Relaxed surfaces of Tb4GeSi3 (Pmm2)

Miller indices refer to the conventional cell with roughly a = 3.9 Å, b = 4.3 Å, c = 10.6 Å. A slab's termination, or an adsorbate's site, needn't be the most stable one. Unless it was free, the lattice is the bulk crystal's, which may come from another functional.

A (001) slab (1 Ge, 3 Si and 4 Tb atoms), relaxed in RPBE with the first 4 atoms held:
8
Lattice="3.9084 0 0 0 4.3453 0 0 0 23.7379" pbc="T T F"
Tb 0 0 6.516
Si 1.954 2.173 7.101
Si 0 2.173 8.729
Tb 1.954 0 9.418
Tb 0 2.173 11.778
Si 1.954 0 12.435
Ge 0 0 14.197
Tb 1.954 2.173 14.684

A (001) slab with O added as an adsorbate (2 Ge, 1 O, 6 Si and 8 Tb atoms), relaxed in RPBE with the first 8 atoms held:
17
Lattice="3.9084 4.3453 0 -3.9084 4.3453 0 0 0 23.7379" pbc="T T F"
Tb -1.954 2.173 6.566
Tb 1.954 2.173 6.566
Ge 0 0 7.054
Ge 0 4.345 7.054
Si -1.954 4.345 8.818
Si 1.954 4.345 8.818
Tb 0 2.173 9.472
Tb 0 6.518 9.472
Tb -1.954 4.345 11.848
Tb 1.954 4.345 11.847
Si 0 2.173 12.505
Si 0 6.518 12.505
Si 1.954 2.256 14.041
Si 1.954 6.435 14.04
Tb -3.622 4.345 15.126
Tb -0.286 4.345 15.126
O -1.954 4.345 16.389

A (001) slab (2 Ge, 6 Si and 8 Tb atoms), relaxed in RPBE with the first 8 atoms held:
16
Lattice="3.9084 4.3453 0 -3.9084 4.3453 0 0 0 23.7379" pbc="T T F"
Tb -1.954 2.173 6.566
Tb 1.954 2.173 6.566
Ge 0 0 7.054
Ge 0 4.345 7.054
Si -1.954 4.345 8.818
Si 1.954 4.345 8.818
Tb 0 2.173 9.472
Tb 0 6.518 9.472
Tb -1.954 4.345 11.837
Tb 1.954 4.345 11.837
Si 0 2.173 12.52
Si 0 6.518 12.52
Si -1.954 2.173 14.151
Si 1.954 2.172 14.151
Tb 0 0 14.737
Tb 0 4.345 14.737
